Relaxed structures: P-3m1 PtSe2(0001) on Fm-3m K2Te(111)

7 cells of PtSe2(0001) on 3 of K2Te(111), with [5-4-10] along [1-21]; the film is strained by +0.9% and +0.9% in the plane and −1.4% along its normal. The learned potential PET-MAD placed the film on the substrate, for up to three pairs of terminations. DFT then relaxed up to 6 Å on each side of the interface, with the rest of the substrate held and the rest of the film rigid, and the same atoms of each slab alone.

The interface (24 K, 21 Pt, 42 Se and 12 Te atoms), relaxed in r2SCAN+rVV10:
99
Lattice="0 9.9585 0 -8.6243 -4.9793 0 0 0 46.08" pbc="T T F"
K -2.876 -1.657 6.892
K -5.751 3.322 6.892
K -0.001 3.322 6.892
Te -5.75 0.001 7.997
Te 0 0.001 7.997
Te -2.875 4.98 7.997
K -5.741 -3.311 9.21
K -8.616 1.669 9.21
K -2.867 1.669 9.21
K -5.75 0 11.544
K 0 0 11.544
K -2.875 4.979 11.544
Te -5.75 -3.32 12.718
Te -2.875 1.66 12.718
Te 0 6.639 12.718
K -2.875 -1.66 13.891
K -5.75 3.32 13.891
K 0 3.319 13.891
K -5.75 -3.32 16.239
K -2.875 1.66 16.239
K 0 6.639 16.239
Te -2.875 -1.66 17.412
Te -5.75 3.32 17.412
Te 0 3.32 17.412
K -5.75 0 18.586
K 0 0 18.586
K -2.875 4.979 18.586
K -2.885 -1.641 20.949
K -8.609 -1.691 20.952
K -5.709 3.326 20.955
Te -8.604 -4.96 22.114
Te -5.713 -0.007 22.122
Te -2.876 4.963 22.111
K -8.62 1.658 22.974
K -5.72 6.64 23.349
K -2.833 1.66 23.38
Se -6.006 -1.164 26.104
Se -2.309 -0.474 26.096
Se -4.793 2.395 26.101
Se -1.071 3.108 26.091
Se -7.245 5.229 26.106
Se -3.545 5.945 26.1
Se -8.47 1.678 26.151
Pt -7.653 -2.59 27.404
Pt -3.956 -1.879 27.409
Pt -6.415 0.969 27.41
Pt -2.724 1.678 27.382
Pt -5.19 4.525 27.407
Pt -1.493 5.229 27.404
Pt -0.265 8.793 27.409
Se -8.061 -0.46 28.682
Se -4.36 0.268 28.675
Se -0.684 0.966 28.673
Se -6.832 3.104 28.687
Se -3.127 3.803 28.671
Se -5.6 6.658 28.674
Se -1.904 7.365 28.684
Se -6.007 -1.162 31.312
Se -2.311 -0.45 31.312
Se -8.471 1.684 31.312
Se -4.775 2.395 31.312
Se -1.079 3.106 31.312
Se -7.239 5.24 31.312
Se -3.543 5.952 31.312
Pt -7.65 -2.584 32.596
Pt -3.954 -1.873 32.596
Pt -6.418 0.972 32.596
Pt -2.722 1.684 32.596
Pt -5.186 4.529 32.596
Pt -1.49 5.24 32.596
Pt -0.258 8.797 32.596
Se -8.06 -0.45 33.88
Se -4.364 0.261 33.88
Se -0.668 0.972 33.88
Se -6.829 3.106 33.88
Se -3.132 3.818 33.88
Se -5.596 6.663 33.88
Se -1.9 7.374 33.88
Se -6.007 -1.163 36.563
Se -2.311 -0.452 36.563
Se -8.471 1.682 36.563
Se -4.775 2.393 36.563
Se -1.079 3.104 36.563
Se -7.239 5.238 36.563
Se -3.543 5.95 36.563
Pt -7.65 -2.587 37.831
Pt -3.954 -1.876 37.831
Pt -6.418 0.969 37.831
Pt -2.722 1.681 37.831
Pt -5.186 4.526 37.831
Pt -1.49 5.237 37.831
Pt -0.258 8.794 37.831
Se -8.06 -0.453 39.119
Se -4.364 0.258 39.119
Se -0.668 0.969 39.119
Se -6.828 3.103 39.119
Se -3.132 3.815 39.119
Se -5.596 6.66 39.119
Se -1.9 7.371 39.119

The strained slab of P-3m1 PtSe2(0001) alone (21 Pt and 42 Se atoms), relaxed in r2SCAN+rVV10:
63
Lattice="0 9.9585 0 -8.6243 -4.9793 0 0 0 26.88" pbc="T T F"
Se -5.999 -1.169 6.918
Se -2.302 -0.458 6.918
Se -8.462 1.676 6.918
Se -4.766 2.387 6.918
Se -1.069 3.099 6.918
Se -7.231 5.233 6.918
Se -3.535 5.943 6.919
Pt -7.64 -2.592 8.207
Pt -3.945 -1.881 8.207
Pt -6.408 0.965 8.206
Pt -2.712 1.676 8.206
Pt -5.176 4.521 8.206
Pt -1.48 5.232 8.207
Pt -0.248 8.789 8.207
Se -8.052 -0.459 9.475
Se -4.356 0.253 9.474
Se -0.66 0.964 9.476
Se -6.82 3.098 9.475
Se -3.124 3.809 9.475
Se -5.588 6.654 9.476
Se -1.892 7.366 9.475
Se -6.003 -1.167 12.155
Se -2.307 -0.455 12.155
Se -8.467 1.679 12.155
Se -4.771 2.39 12.155
Se -1.074 3.101 12.155
Se -7.235 5.235 12.155
Se -3.538 5.947 12.155
Pt -7.645 -2.589 13.439
Pt -3.949 -1.878 13.439
Pt -6.413 0.967 13.439
Pt -2.717 1.679 13.439
Pt -5.181 4.524 13.439
Pt -1.485 5.235 13.439
Pt -0.253 8.792 13.439
Se -8.056 -0.455 14.723
Se -4.36 0.256 14.723
Se -0.664 0.967 14.723
Se -6.824 3.101 14.723
Se -3.128 3.813 14.723
Se -5.592 6.658 14.723
Se -1.896 7.369 14.723
Se -6.003 -1.168 17.406
Se -2.306 -0.457 17.406
Se -8.467 1.677 17.406
Se -4.771 2.388 17.406
Se -1.074 3.099 17.406
Se -7.235 5.234 17.406
Se -3.538 5.945 17.406
Pt -7.646 -2.592 18.674
Pt -3.949 -1.881 18.674
Pt -6.413 0.965 18.674
Pt -2.717 1.676 18.674
Pt -5.181 4.521 18.674
Pt -1.485 5.232 18.674
Pt -0.253 8.789 18.674
Se -8.055 -0.458 19.962
Se -4.359 0.253 19.962
Se -0.663 0.964 19.962
Se -6.823 3.098 19.962
Se -3.127 3.81 19.962
Se -5.591 6.655 19.962
Se -1.895 7.366 19.962
